Relaxed crystal structures

PmRe4Si2 (Cmmm), relaxed in r2SCAN:
{"group": "Cmmm", "cell": {"a": 4.154, "b": 13.85, "c": 4.12}, "sites": [["Pm", "2a", 0, 0, 0], ["Re", "4i", 0, 0.3036, 0], ["Re", "4j", 0, 0.191, 0.5], ["Si", "4j", 0, 0.4109, 0.5]]}

BaRe2Si2 (I4/mmm), relaxed in r2SCAN:
{"group": "I4/mmm", "cell": {"a": 4.112, "c": 12.188}, "sites": [["Ba", "2a", 0, 0, 0], ["Re", "4d", 0, 0.5, 0.25], ["Si", "4e", 0, 0, 0.3572]]}

ThReSi (I41md), relaxed in r2SCAN:
{"group": "I4_1md", "cell": {"a": 4.212, "c": 14.424}, "sites": [["Th", "4a", 0, 0, 0], ["Si", "4a", 0, 0, 0.4165], ["Re", "4a", 0, 0, 0.5836]]}

Th2Re5Si5 (Amm2), relaxed in r2SCAN:
{"group": "Amm2", "cell": {"a": 4.203, "b": 4.171, "c": 23.806}, "sites": [["Th", "2a", 0, 0, 0], ["Th", "2b", 0.5, 0, 0.2813], ["Re", "2a", 0, 0, 0.6104], ["Re", "2b", 0.5, 0, 0.1135], ["Re", "2a", 0, 0, 0.1752], ["Re", "2b", 0.5, 0, 0.6785], ["Re", "2a", 0, 0, 0.8481], ["Si", "2b", 0.5, 0, 0.5551], ["Si", "2a", 0, 0, 0.7405], ["Si", "2a", 0, 0, 0.396], ["Si", "2b", 0.5, 0, 0.8954], ["Si", "2b", 0.5, 0, 0.4561]]}

ThReSi3 (I4mm), relaxed in r2SCAN:
{"group": "I4mm", "cell": {"a": 4.265, "c": 10.125}, "sites": [["Th", "2a", 0, 0, 0], ["Re", "2a", 0, 0, 0.6638], ["Si", "2a", 0, 0, 0.4314], ["Si", "4b", 0, 0.5, 0.2707]]}

Th3Re5Si5 (Amm2), relaxed in r2SCAN:
{"group": "Amm2", "cell": {"a": 4.171, "b": 4.162, "c": 28.141}, "sites": [["Th", "2a", 0, 0, 0], ["Th", "2b", 0.5, 0, 0.1302], ["Th", "2b", 0.5, 0, 0.8697], ["Re", "2b", 0.5, 0, 0.5438], ["Re", "2a", 0, 0, 0.2217], ["Re", "2b", 0.5, 0, 0.7237], ["Re", "2b", 0.5, 0, 0.2777], ["Re", "2a", 0, 0, 0.7807], ["Si", "2b", 0.5, 0, 0.4585], ["Si", "2a", 0, 0, 0.5854], ["Si", "2a", 0, 0, 0.4143], ["Si", "2a", 0, 0, 0.6738], ["Si", "2a", 0, 0, 0.3284]]}

La3Re5Si7 (Pmm2), relaxed in r2SCAN:
{"group": "Pmm2", "cell": {"a": 4.261, "b": 4.191, "c": 15.557}, "sites": [["La", "1a", 0, 0, 0], ["La", "1c", 0.5, 0, 0.4413], ["La", "1d", 0.5, 0.5, 0.6752], ["Re", "1b", 0, 0.5, 0.1764], ["Re", "1c", 0.5, 0, 0.1815], ["Re", "1a", 0, 0, 0.2741], ["Re", "1d", 0.5, 0.5, 0.278], ["Re", "1a", 0, 0, 0.767], ["Si", "1d", 0.5, 0.5, 0.0898], ["Si", "1b", 0, 0.5, 0.366], ["Si", "1b", 0, 0.5, 0.5253], ["Si", "1a", 0, 0, 0.6088], ["Si", "1c", 0.5, 0, 0.8407], ["Si", "1b", 0, 0.5, 0.8411], ["Si", "1d", 0.5, 0.5, 0.9336]]}

LuReOsSi2 (I-4m2), relaxed in r2SCAN:
{"group": "I-4m2", "cell": {"a": 4.121, "c": 9.742}, "sites": [["Lu", "2a", 0, 0, 0], ["Re", "2c", 0, 0.5, 0.25], ["Os", "2d", 0, 0.5, 0.75], ["Si", "4e", 0, 0, 0.3763]]}

LuRe2OsSi2 (Amm2), relaxed in r2SCAN:
{"group": "Amm2", "cell": {"a": 4.056, "b": 4.042, "c": 23.705}, "sites": [["Lu", "2a", 0, 0, 0], ["Lu", "2b", 0.5, 0, 0.2817], ["Os", "2a", 0, 0, 0.6008], ["Re", "2b", 0.5, 0, 0.1084], ["Re", "2a", 0, 0, 0.1739], ["Re", "2b", 0.5, 0, 0.677], ["Re", "2a", 0, 0, 0.3909], ["Os", "2b", 0.5, 0, 0.8905], ["Si", "2b", 0.5, 0, 0.5454], ["Si", "2a", 0, 0, 0.7361], ["Si", "2a", 0, 0, 0.8362], ["Si", "2b", 0.5, 0, 0.4452]]}

LuRe2OsSi2 (Amm2), relaxed in PBEsol:
{"group": "Amm2", "cell": {"a": 4.026, "b": 4.011, "c": 23.738}, "sites": [["Lu", "2a", 0, 0, 0], ["Lu", "2b", 0.5, 0, 0.283], ["Os", "2a", 0, 0, 0.6017], ["Re", "2b", 0.5, 0, 0.1084], ["Re", "2a", 0, 0, 0.1749], ["Re", "2b", 0.5, 0, 0.6779], ["Re", "2a", 0, 0, 0.3916], ["Os", "2b", 0.5, 0, 0.8912], ["Si", "2b", 0.5, 0, 0.5456], ["Si", "2a", 0, 0, 0.7372], ["Si", "2a", 0, 0, 0.8363], ["Si", "2b", 0.5, 0, 0.4465]]}

ScRe4Si2 (P42/mnm), relaxed in PBEsol:
{"group": "P4_2/mnm", "cell": {"a": 7.233, "c": 4.097}, "sites": [["Sc", "2b", 0, 0, 0.5], ["Re", "8i", 0.0971, 0.3444, 0], ["Si", "4g", 0.2053, 0.7947, 0]]}

MgRe4Si2 (P42/mnm), relaxed in PBEsol:
{"group": "P4_2/mnm", "cell": {"a": 7.172, "c": 4.161}, "sites": [["Mg", "2b", 0, 0, 0.5], ["Re", "8i", 0.1031, 0.3479, 0], ["Si", "4g", 0.2003, 0.7997, 0]]}

ScRe3OsSi2 (P2/m), relaxed in r2SCAN:
{"group": "P2/m", "cell": {"a": 7.24, "b": 4.054, "c": 7.332, "beta": 90.21}, "sites": [["Sc", "1b", 0, 0.5, 0], ["Sc", "1g", 0.5, 0, 0.5], ["Re", "2m", 0.0912, 0, 0.3427], ["Re", "2m", 0.3443, 0, 0.0986], ["Re", "2n", 0.4156, 0.5, 0.8412], ["Os", "2n", 0.161, 0.5, 0.596], ["Si", "2m", 0.2113, 0, 0.7949], ["Si", "2n", 0.2871, 0.5, 0.2996]]}

ScRe3OsSi2 (Amm2), relaxed in r2SCAN:
{"group": "Amm2", "cell": {"a": 4.049, "b": 10.282, "c": 10.336}, "sites": [["Sc", "2b", 0.5, 0, -0.0005], ["Sc", "2a", 0, 0, 0.5], ["Os", "4d", 0, 0.2134, 0.884], ["Re", "4d", 0, 0.2195, 0.1322], ["Re", "4e", 0.5, 0.3756, 0.7811], ["Re", "4e", 0.5, 0.374, 0.2164], ["Si", "2a", 0, 0, 0.2069], ["Si", "2a", 0, 0, 0.792], ["Si", "4e", 0.5, 0.2916, -0.0021]]}

ScRe3OsSi2 (Amm2), relaxed in PBEsol:
{"group": "Amm2", "cell": {"a": 4.037, "b": 10.252, "c": 10.296}, "sites": [["Sc", "2b", 0.5, 0, -0.0002], ["Sc", "2a", 0, 0, 0.4995], ["Os", "4d", 0, 0.2145, 0.8823], ["Re", "4d", 0, 0.2201, 0.1313], ["Re", "4e", 0.5, 0.3752, 0.7799], ["Re", "4e", 0.5, 0.3741, 0.2174], ["Si", "2a", 0, 0, 0.2058], ["Si", "2a", 0, 0, 0.7927], ["Si", "4e", 0.5, 0.2922, -0.002]]}
